Relaxed point defects in WSi2 (I4/mmm)

Each is one defect in a periodic cell, named by the atoms that it adds and removes. Nearby atoms may have rearranged, and its site needn't be the most stable one. Unless it was free, the lattice is the bulk crystal's, which may come from another functional.

Cr in place of one W atom (CrSi40W19), relaxed in PBEsol:
60
Lattice="3.2027 9.6081 0 9.6081 -3.2027 0 -6.4054 -3.2027 -7.815" pbc="T T T"
Si 1.63 -4.834 -6.542
Si -4.834 -1.63 -6.542
Si -1.6 -1.601 -6.522
Si 1.601 -1.6 -6.522
Si 4.804 -1.601 -6.523
Si -1.601 1.6 -6.522
Si 1.6 1.601 -6.522
Si 4.834 1.63 -6.542
Si -1.63 4.834 -6.542
Si 1.601 4.804 -6.523
Si 0.008 -3.21 -5.204
Si 3.201 -3.201 -5.199
Si -3.21 -0.008 -5.204
Si 0 0 -5.194
Si 3.21 0.008 -5.204
Si 6.407 -0.001 -5.199
Si -0.008 3.21 -5.204
Si 3.201 3.201 -5.199
Si 6.405 3.203 -5.232
Si 0.001 6.407 -5.199
W -1.596 -1.599 -3.902
W 1.599 -1.596 -3.902
W 4.804 -1.601 -3.907
W -1.599 1.596 -3.902
W 1.596 1.599 -3.902
W 4.809 1.604 -3.913
W 8.004 1.607 -3.913
W 1.601 4.804 -3.907
W 4.806 4.799 -3.913
W 8.001 4.802 -3.913
Si 6.404 -3.204 -2.616
Si 0 0 -2.583
Si 3.204 0.002 -2.616
Si 6.414 -0.007 -2.611
Si -0.002 3.204 -2.616
Si 3.195 3.194 -2.611
Si 6.405 3.203 -2.621
Si 9.616 3.211 -2.611
Si 3.204 6.404 -2.616
Si 6.397 6.413 -2.611
Si 4.804 -1.601 -1.292
Si 8.036 -1.631 -1.273
Si 1.571 1.573 -1.273
Si 4.805 1.601 -1.293
Si 8.007 1.603 -1.293
Si 1.601 4.804 -1.292
Si 4.804 4.803 -1.293
Si 8.005 4.804 -1.293
Si 11.239 4.833 -1.273
Si 4.775 8.037 -1.273
Cr 0 0 0
W 3.195 0.002 0
W 6.405 -0.002 0
W 9.606 -0.008 0
W 3.2 3.203 0
W 6.405 3.203 0
W 9.61 3.202 0
W 3.204 6.414 0
W 6.406 6.408 0
W 9.616 6.404 0
